Relaxed structures: Pnnm OsSb2(110) on P63/mmc GaS(0001)

2 cells of OsSb2(110) on 5 of GaS(0001), with [001] along [1-100]; the film is strained by −0.2% and −3.9% in the plane and +1.0% along its normal. The learned potential PET-MAD placed the film on the substrate, for up to three pairs of terminations. DFT then relaxed up to 6 Å on each side of the interface, with the rest of the substrate held and the rest of the film rigid, and the same atoms of each slab alone.

The interface (30 Ga, 20 Os, 30 S and 40 Sb atoms), relaxed in r2SCAN+rVV10:
120
Lattice="0 6.198 0 -8.946 -3.099 0 0 0 57.6" pbc="T T F"
S -5.367 -1.03 6.51
S -7.157 2.069 6.51
S -3.578 2.069 6.51
S 0 2.069 6.51
S -1.789 5.168 6.51
Ga -7.157 -2.063 7.59
Ga -5.368 1.036 7.59
Ga -1.789 1.036 7.59
Ga -3.579 4.135 7.59
Ga 0 4.135 7.59
Ga -7.155 -2.067 10.036
Ga -8.944 1.032 10.036
Ga -5.366 1.032 10.036
Ga -1.787 1.032 10.036
Ga -3.576 4.131 10.036
S -5.368 -1.033 11.112
S -7.157 2.066 11.112
S -3.578 2.066 11.112
S 0 2.066 11.112
S -1.789 5.165 11.112
S -7.157 -2.066 14.264
S -5.368 1.033 14.264
S -1.789 1.033 14.264
S -3.578 4.132 14.264
S 0 4.132 14.264
Ga -5.368 -1.033 15.337
Ga -7.157 2.066 15.337
Ga -3.578 2.066 15.337
Ga 0 2.066 15.337
Ga -1.789 5.165 15.337
Ga -5.368 -1.033 17.774
Ga -7.157 2.066 17.774
Ga -3.578 2.066 17.774
Ga 0 2.066 17.774
Ga -1.789 5.165 17.774
S -7.157 -2.066 18.848
S -5.368 1.033 18.848
S -1.789 1.033 18.848
S -3.578 4.132 18.848
S 0 4.132 18.848
S -5.368 -1.033 21.999
S -7.157 2.066 21.999
S -3.578 2.066 21.999
S 0 2.066 21.999
S -1.789 5.165 21.999
Ga -7.155 -2.064 23.069
Ga -5.363 1.028 23.072
Ga -1.794 1.028 23.073
Ga -3.579 4.13 23.083
Ga -0.002 4.131 23.072
Ga -7.156 -2.073 25.503
Ga -5.354 0.996 25.508
Ga -1.815 0.995 25.509
Ga -3.588 4.114 25.533
Ga -0.017 4.111 25.51
S -5.38 -1.053 26.623
S -7.145 2.043 26.552
S -3.588 2.044 26.607
S -0.024 2.033 26.557
S -1.796 5.138 26.613
Sb -7.438 0.012 29.553
Sb -7.802 3.11 29.76
Sb -3.606 4.656 30.489
Sb -3.608 1.532 30.562
Os -6.153 -1.539 31.319
Os -6.145 1.569 31.324
Os -1.601 0.008 31.404
Os -1.666 3.119 31.411
Sb -8.647 -1.505 32.245
Sb -8.64 1.533 32.247
Sb -5.556 0.007 33.403
Sb -5.569 3.113 33.416
Sb -2.698 0.003 33.773
Sb -2.726 3.107 33.778
Sb -8.57 -1.56 35.057
Sb -8.57 1.539 35.057
Os -6.594 0.001 35.867
Os -2.12 1.551 35.87
Os -6.594 3.1 35.867
Os -2.12 4.651 35.87
Sb -4.621 -1.532 36.68
Sb -4.621 1.567 36.68
Sb -1.567 -0.001 37.952
Sb -1.567 3.098 37.952
Sb -7.677 0.008 38.281
Sb -7.677 3.107 38.281
Sb -4.627 -1.56 39.55
Sb -4.627 1.539 39.55
Os -7.124 -1.547 40.364
Os -2.652 0.001 40.36
Os -7.124 1.551 40.364
Os -2.652 3.1 40.36
Sb -0.678 1.567 41.173
Sb -0.678 4.666 41.173
Sb -6.571 -0.001 42.445
Sb -6.571 3.098 42.445
Sb -3.734 0.008 42.775
Sb -3.734 3.107 42.775
Sb -0.685 1.539 44.044
Sb -0.685 4.638 44.044
Os -7.655 0.001 44.854
Os -3.182 1.551 44.857
Os -7.655 3.1 44.854
Os -3.182 4.651 44.857
Sb -5.682 -1.532 45.667
Sb -5.682 1.567 45.667
Sb -2.577 0.003 46.952
Sb -2.577 3.102 46.952
Sb -8.679 0.007 47.346
Sb -8.679 3.106 47.346
Sb -5.589 -1.545 48.47
Sb -5.589 1.554 48.47
Os -3.662 0.005 49.317
Os -3.662 3.104 49.317
Os -8.073 -1.543 49.424
Os -8.073 1.556 49.424
Sb -1.686 1.56 50.162
Sb -1.686 4.659 50.162
Sb -6.564 0.005 51.088
Sb -6.564 3.104 51.088

The strained slab of Pnnm OsSb2(110) alone (20 Os and 40 Sb atoms), relaxed in r2SCAN+rVV10:
60
Lattice="0 6.198 0 -8.946 -3.099 0 0 0 34.56" pbc="T T F"
Sb -7.652 -0.138 6.578
Sb -7.644 2.962 6.574
Sb -3.598 1.415 7.463
Sb -3.598 4.513 7.464
Os -6.147 -1.681 8.244
Os -6.147 1.418 8.244
Os -1.612 -0.131 8.323
Os -1.611 2.968 8.323
Sb -8.632 -1.682 9.171
Sb -8.632 1.418 9.171
Sb -5.552 -0.13 10.329
Sb -5.552 2.969 10.329
Sb -2.696 -0.13 10.697
Sb -2.696 2.969 10.697
Sb -8.552 -1.692 11.979
Sb -8.552 1.407 11.979
Os -6.576 -0.131 12.789
Os -2.102 1.42 12.792
Os -6.576 2.968 12.789
Os -2.102 4.519 12.792
Sb -4.603 1.435 13.602
Sb -4.603 4.534 13.602
Sb -1.549 -0.133 14.874
Sb -1.549 2.966 14.874
Sb -7.659 -0.124 15.203
Sb -7.659 2.975 15.203
Sb -4.609 1.407 16.472
Sb -4.609 4.506 16.472
Os -7.106 -1.679 17.286
Os -2.634 -0.131 17.282
Os -7.106 1.42 17.286
Os -2.634 2.968 17.282
Sb -0.66 1.435 18.095
Sb -0.66 4.534 18.095
Sb -6.552 -0.133 19.367
Sb -6.552 2.966 19.367
Sb -3.716 -0.124 19.696
Sb -3.716 2.975 19.696
Sb -0.667 1.407 20.966
Sb -0.667 4.506 20.966
Os -7.637 -0.131 21.776
Os -3.164 1.42 21.779
Os -7.637 2.968 21.776
Os -3.164 4.519 21.779
Sb -5.664 -1.664 22.589
Sb -5.664 1.435 22.589
Sb -2.559 -0.129 23.874
Sb -2.559 2.97 23.874
Sb -8.661 -0.125 24.268
Sb -8.661 2.974 24.268
Sb -5.571 -1.677 25.392
Sb -5.571 1.422 25.392
Os -3.644 -0.127 26.239
Os -3.644 2.972 26.239
Os -8.055 -1.675 26.346
Os -8.055 1.424 26.346
Sb -1.668 1.428 27.084
Sb -1.668 4.527 27.084
Sb -6.546 -0.127 28.01
Sb -6.546 2.972 28.01
